Relaxed structures: P-3m1 Ag2BaS2(0001) on P63/mmc Na3P(0001)

4 cells of Ag2BaS2(0001) on 3 of Na3P(0001), with [2-1-10] along [1-100]; the film is strained by −2.5% and −2.5% in the plane and +2.5% along its normal. The learned potential PET-MAD placed the film on the substrate, for up to three pairs of terminations. DFT then relaxed up to 6 Å on each side of the interface, with the rest of the substrate held and the rest of the film rigid, and the same atoms of each slab alone.

The interface (32 Ag, 16 Ba, 54 Na, 18 P and 32 S atoms), relaxed in r2SCAN+rVV10:
152
Lattice="0 8.4854 0 -7.3486 -4.2427 0 0 0 67.2" pbc="T T F"
Na -4.898 -2.825 6.748
Na -7.347 1.418 6.748
Na -2.448 1.418 6.748
P -2.451 -1.414 8.166
Na -4.899 0 8.233
Na 0.001 0 8.233
P -4.901 2.829 8.166
P -0.002 2.829 8.166
Na -2.449 4.243 8.233
Na -4.906 -2.831 9.68
Na -2.457 1.411 9.68
Na -0.007 5.654 9.68
Na -2.461 -1.415 11.069
Na -4.911 2.828 11.069
Na -0.012 2.828 11.069
P -4.899 -2.829 12.543
Na -4.899 0 12.543
Na 0 0 12.543
P -2.449 1.414 12.543
Na -2.449 4.243 12.543
P 0 5.657 12.543
Na -2.449 -1.414 14.014
Na -4.899 2.829 14.014
Na 0 2.829 14.014
Na -4.899 -2.829 15.439
Na -2.449 1.414 15.439
Na 0 5.657 15.439
P -2.449 -1.414 16.91
Na -4.899 0 16.91
Na 0 0 16.91
P -4.899 2.829 16.91
P 0 2.829 16.91
Na -2.449 4.243 16.91
Na -4.899 -2.829 18.381
Na -2.449 1.414 18.381
Na 0 5.657 18.381
Na -2.449 -1.414 19.806
Na -4.899 2.829 19.806
Na 0 2.829 19.806
P -4.899 -2.829 21.277
Na -4.899 0 21.277
Na 0 0 21.277
P -2.449 1.414 21.277
Na -2.449 4.243 21.277
P 0 5.657 21.277
Na -2.449 -1.414 22.748
Na -4.899 2.829 22.748
Na 0 2.829 22.748
Na -4.899 -2.829 24.174
Na -2.449 1.414 24.174
Na 0 5.657 24.174
P -2.449 -1.414 25.645
Na -4.899 0 25.645
Na 0 0 25.645
P -4.899 2.829 25.645
P 0 2.829 25.645
Na -2.449 4.243 25.645
Na -2.41 1.415 27.065
Na -4.91 5.626 27.064
Na -0.019 5.683 27.064
Na -2.655 -1.464 28.61
Na -7.283 -1.21 28.613
Na -4.747 2.672 28.611
Na -7.343 4.242 29.293
P -2.384 1.378 29.867
P -7.346 1.484 29.865
P -4.954 5.622 29.868
Na -2.445 4.24 30.251
Na -4.897 0.003 30.409
Na -0.052 2.16 31.644
Na -5.446 3.209 31.645
Na -1.85 7.351 31.634
Ag -4.568 -2.336 32.258
Ag -7.094 0.886 32.256
Ag -3.032 1.455 32.258
Ag -2.449 4.253 33.314
S -4.899 0.006 33.484
S -1.266 2.122 34.023
S -4.887 4.29 34.023
S -1.194 6.344 34.021
Ba -3.688 -2.042 35.807
Ba -7.279 -0.015 35.808
Ba 0 0.008 35.828
Ba -3.729 2.081 35.808
S -2.449 4.252 37.646
S -6.115 -2.118 37.718
S -2.448 0.019 37.718
S -6.134 2.127 37.718
Ag -4.9 0.008 38.601
Ag -1.226 2.129 38.601
Ag -4.9 4.25 38.601
Ag -1.226 6.372 38.601
Ag -6.126 -2.114 40.372
Ag -2.452 0.007 40.372
Ag -6.126 2.129 40.372
Ag -2.452 4.25 40.372
S -4.899 0.009 41.283
S -1.225 2.131 41.283
S -4.899 4.252 41.283
S -1.225 6.373 41.283
Ba -7.347 -4.234 43.176
Ba -3.673 -2.112 43.176
Ba -7.347 0.009 43.176
Ba -3.673 2.131 43.176
S -6.123 -2.113 45.07
S -2.449 0.008 45.07
S -6.123 2.13 45.07
S -2.449 4.251 45.07
Ag -4.9 0.008 45.983
Ag -1.226 2.129 45.983
Ag -4.9 4.25 45.983
Ag -1.226 6.372 45.983
Ag -6.126 -2.114 47.754
Ag -2.452 0.007 47.754
Ag -6.126 2.129 47.754
Ag -2.452 4.25 47.754
S -4.899 0.009 48.665
S -1.225 2.131 48.665
S -4.899 4.252 48.665
S -1.225 6.373 48.665
Ba -7.347 -4.234 50.558
Ba -3.673 -2.112 50.558
Ba -7.347 0.009 50.558
Ba -3.673 2.131 50.558
S -6.123 -2.113 52.451
S -2.449 0.008 52.451
S -6.123 2.13 52.451
S -2.449 4.251 52.451
Ag -4.9 0.008 53.364
Ag -1.226 2.129 53.364
Ag -4.9 4.25 53.364
Ag -1.226 6.372 53.364
Ag -6.126 -2.114 55.135
Ag -2.452 0.007 55.135
Ag -6.126 2.129 55.135
Ag -2.452 4.25 55.135
S -4.896 0.008 56.06
S -1.222 2.129 56.06
S -4.896 4.251 56.06
S -1.222 6.372 56.06
Ba -7.344 -4.235 57.948
Ba -3.67 -2.113 57.948
Ba -7.344 0.008 57.948
Ba -3.67 2.129 57.948
S -6.121 -2.115 59.917
S -2.446 0.006 59.917
S -6.121 2.127 59.917
S -2.446 4.249 59.917
Ag -4.897 0.006 60.449
Ag -1.223 2.127 60.449
Ag -4.897 4.249 60.449
Ag -1.223 6.37 60.449

The strained slab of P-3m1 Ag2BaS2(0001) alone (32 Ag, 16 Ba and 32 S atoms), relaxed in r2SCAN+rVV10:
80
Lattice="0 8.4854 0 -7.3486 -4.2427 0 0 0 40.32" pbc="T T F"
Ag -6.125 -2.11 6.577
Ag -2.451 0.011 6.577
Ag -6.125 2.132 6.577
Ag -2.451 4.254 6.577
S -4.9 0.013 7.111
S -1.226 2.134 7.111
S -4.9 4.255 7.111
S -1.226 6.377 7.111
Ba -3.676 -2.108 9.081
Ba -0.002 0.013 9.081
Ba -3.676 2.134 9.081
Ba -0.002 4.256 9.081
S -6.125 -2.109 10.969
S -2.451 0.012 10.969
S -6.125 2.134 10.969
S -2.451 4.255 10.969
Ag -4.904 0.012 11.894
Ag -1.229 2.133 11.894
Ag -4.904 4.255 11.894
Ag -1.229 6.376 11.894
Ag -6.13 -2.11 13.665
Ag -2.456 0.012 13.665
Ag -6.13 2.133 13.665
Ag -2.456 4.255 13.665
S -4.903 0.014 14.576
S -1.228 2.135 14.576
S -4.903 4.256 14.576
S -1.228 6.378 14.576
Ba -3.677 -2.108 16.47
Ba -0.002 0.013 16.47
Ba -3.677 2.135 16.47
Ba -0.002 4.256 16.47
S -6.127 -2.109 18.363
S -2.453 0.013 18.363
S -6.127 2.134 18.363
S -2.453 4.255 18.363
Ag -4.904 0.012 19.276
Ag -1.229 2.133 19.276
Ag -4.904 4.255 19.276
Ag -1.229 6.376 19.276
Ag -6.13 -2.11 21.047
Ag -2.456 0.012 21.047
Ag -6.13 2.133 21.047
Ag -2.456 4.255 21.047
S -4.903 0.014 21.958
S -1.228 2.135 21.958
S -4.903 4.256 21.958
S -1.228 6.378 21.958
Ba -3.677 -2.108 23.851
Ba -0.002 0.013 23.851
Ba -3.677 2.135 23.851
Ba -0.002 4.256 23.851
S -6.127 -2.109 25.744
S -2.453 0.013 25.744
S -6.127 2.134 25.744
S -2.453 4.255 25.744
Ag -4.904 0.012 26.657
Ag -1.229 2.133 26.657
Ag -4.904 4.255 26.657
Ag -1.229 6.376 26.657
Ag -6.13 -2.11 28.428
Ag -2.456 0.012 28.428
Ag -6.13 2.133 28.428
Ag -2.456 4.255 28.428
S -4.9 0.012 29.354
S -1.226 2.134 29.354
S -4.9 4.255 29.354
S -1.226 6.376 29.354
Ba -3.674 -2.109 31.241
Ba 0.001 0.012 31.241
Ba -3.674 2.134 31.241
Ba 0.001 4.255 31.241
S -6.125 -2.111 33.211
S -2.45 0.01 33.211
S -6.125 2.132 33.211
S -2.45 4.253 33.211
Ag -4.901 0.01 33.743
Ag -1.226 2.132 33.743
Ag -4.901 4.253 33.743
Ag -1.226 6.374 33.743
